Relaxed point defects in MgZnTe2 (I-42d)

Each is one defect in a periodic cell, named by the atoms that it adds and removes. Nearby atoms may have rearranged, and its site needn't be the most stable one. Unless it was free, the lattice is the bulk crystal's, which may come from another functional.

Li in place of one Mg atom (LiMg11Te24Zn12, charge +1), loosely relaxed in r2SCAN:
48
Lattice="3.1581 -9.4744 -6.2436 3.1581 9.4744 -6.2436 9.4744 -3.1581 6.2436" pbc="T T T"
Mg 6.467 -3.035 -9.25
Zn 9.371 -0.215 -9.253
Mg 6.146 3.117 -9.296
Te 4.696 -4.766 -7.92
Te 7.983 -1.564 -7.489
Te 4.719 1.583 -7.497
Zn 6.63 -5.915 -6.669
Mg 9.466 3.135 -6.27
Mg 3.156 -3.134 -6.228
Zn 6.356 0.02 -6.111
Mg 3.08 3.257 -6.05
Mg 9.58 -3.264 -6.015
Te 4.844 -1.584 -4.661
Te 7.724 -4.808 -4.61
Te 11.265 -1.586 -4.621
Te 7.842 1.601 -4.611
Te 4.859 4.817 -4.627
Te 4.216 -8.524 -4.454
Te 14.713 -4.101 -4.452
Zn 6.326 3.191 -3.154
Mg 9.479 -6.354 -3.089
Zn 6.25 -3.146 -3.086
Mg 9.505 -0.057 -3.108
Mg 3.115 -0.042 -3.135
Zn 12.771 -2.961 -2.939
Te 10.975 -10.875 -1.658
Te 7.805 -8.042 -1.637
Te 4.712 -4.7 -1.605
Te 11.116 -4.61 -1.624
Te 1.605 -1.762 -1.63
Te 7.87 -1.7 -1.552
Te 4.754 1.675 -1.61
Te 11.143 1.673 -1.622
Te 7.897 4.71 -1.609
Zn 9.188 2.825 -0.461
Zn 9.415 -9.483 -0.089
Zn 3.15 -3.192 -0.08
Zn 9.487 -3.187 -0.052
Mg 6.303 0 0.038
Te 10.934 -7.948 1.468
Te 8.018 -4.76 1.496
Te 4.552 -1.575 1.511
Te 8.039 1.636 1.526
Te 10.895 -1.613 1.569
Zn 9.558 -6.299 3.009
Mg 6.347 -3.105 3.004
Zn 9.429 -0.048 3.069
Li 9.478 -3.129 5.659

Li in place of one Mg atom (LiMg23Te48Zn24, charge -1), relaxed in r2SCAN:
96
Lattice="-9.4744 -9.4744 -6.2436 9.4744 -9.4744 -6.2436 6.3163 -6.3163 12.4872" pbc="T T T"
Te 1.666 -17.402 -10.962
Mg 0.031 -15.823 -9.402
Te 1.59 -20.415 -7.815
Te -4.735 -14.109 -7.797
Te 1.573 -14.101 -7.806
Mg 3.161 -15.792 -6.251
Mg 3.151 -22.096 -6.25
Zn -0.001 -12.636 -6.25
Zn 6.345 -12.604 -6.206
Mg -3.17 -9.476 -6.24
Mg 3.173 -9.474 -6.243
Te 4.852 -20.524 -4.688
Te 1.461 -17.37 -4.69
Te -1.472 -14.212 -4.684
Te 4.843 -14.216 -4.685
Te -4.85 -11.062 -4.683
Te 1.467 -11.056 -4.684
Te 7.812 -11.03 -4.714
Te -1.471 -7.895 -4.677
Te 4.855 -7.897 -4.68
Mg 9.448 -12.603 -3.155
Zn 6.343 -9.52 -3.156
Zn -6.335 -9.433 -3.161
Mg 3.156 -18.952 -3.127
Zn -0.009 -15.796 -3.124
Zn 6.314 -15.788 -3.12
Mg -3.169 -12.63 -3.128
Mg 3.159 -12.637 -3.115
Zn -0.001 -9.477 -3.12
Mg -3.154 -6.301 -3.107
Mg 3.17 -6.325 -3.128
Te -1.589 -17.257 -1.555
Te 4.737 -17.259 -1.556
Te 1.566 -14.324 -1.558
Te 7.9 -14.323 -1.563
Te -1.582 -10.943 -1.558
Te 4.729 -10.935 -1.555
Te -4.732 -8.01 -1.565
Te 1.575 -8.011 -1.557
Te 7.887 -8.009 -1.571
Te -1.577 -4.624 -1.557
Te 4.766 -23.603 -1.526
Mg 6.322 -18.963 0.004
Zn 3.152 -15.79 0.002
Zn 9.474 -15.792 -0.003
Mg -0.017 -12.64 0.016
Mg 6.313 -12.632 -0.006
Zn -3.163 -9.468 0.002
Zn 3.152 -9.478 0.007
Zn 9.474 -9.476 -0.027
Mg 0 -6.305 0.005
Mg 6.321 -6.326 -0.014
Zn 3.128 -3.131 -0.04
Li 0 -0.005 -0.002
Te 4.62 -20.535 1.557
Te 1.691 -17.366 1.562
Te 8.014 -17.372 1.565
Te -1.696 -14.209 1.573
Te 4.625 -14.211 1.564
Te 10.941 -14.217 1.556
Te 1.685 -11.057 1.567
Te 8.005 -11.05 1.554
Te -1.685 -7.899 1.569
Te 4.627 -7.898 1.561
Te 1.698 -4.735 1.562
Zn 3.155 -18.964 3.116
Zn 9.486 -18.953 3.13
Mg 6.32 -15.794 3.124
Zn 3.151 -12.637 3.131
Zn 9.479 -12.629 3.116
Mg -0.006 -9.484 3.141
Mg 6.312 -9.478 3.124
Zn 3.153 -6.312 3.116
Mg -0.03 -15.822 3.156
Mg 12.663 -15.761 3.153
Zn -3.204 -12.657 3.158
Te 4.732 -17.483 4.681
Te 11.057 -17.486 4.683
Te 1.577 -14.096 4.683
Te 7.895 -14.096 4.684
Te -1.576 -11.173 4.683
Te 4.732 -11.166 4.688
Te 11.047 -11.158 4.684
Te 1.584 -7.785 4.686
Te 4.735 -4.851 4.683
Zn 12.659 -12.663 6.202
Mg 9.472 -9.477 6.25
Zn -0.023 -12.665 6.284
Zn 6.316 -12.631 6.251
Mg 3.163 -9.467 6.263
Zn 6.307 -6.314 6.261
Te 1.475 -11.051 7.802
Te 7.781 -11.06 7.807
Te 4.852 -7.904 7.813
Zn 6.36 -9.454 9.401
Te 7.866 -7.982 10.956
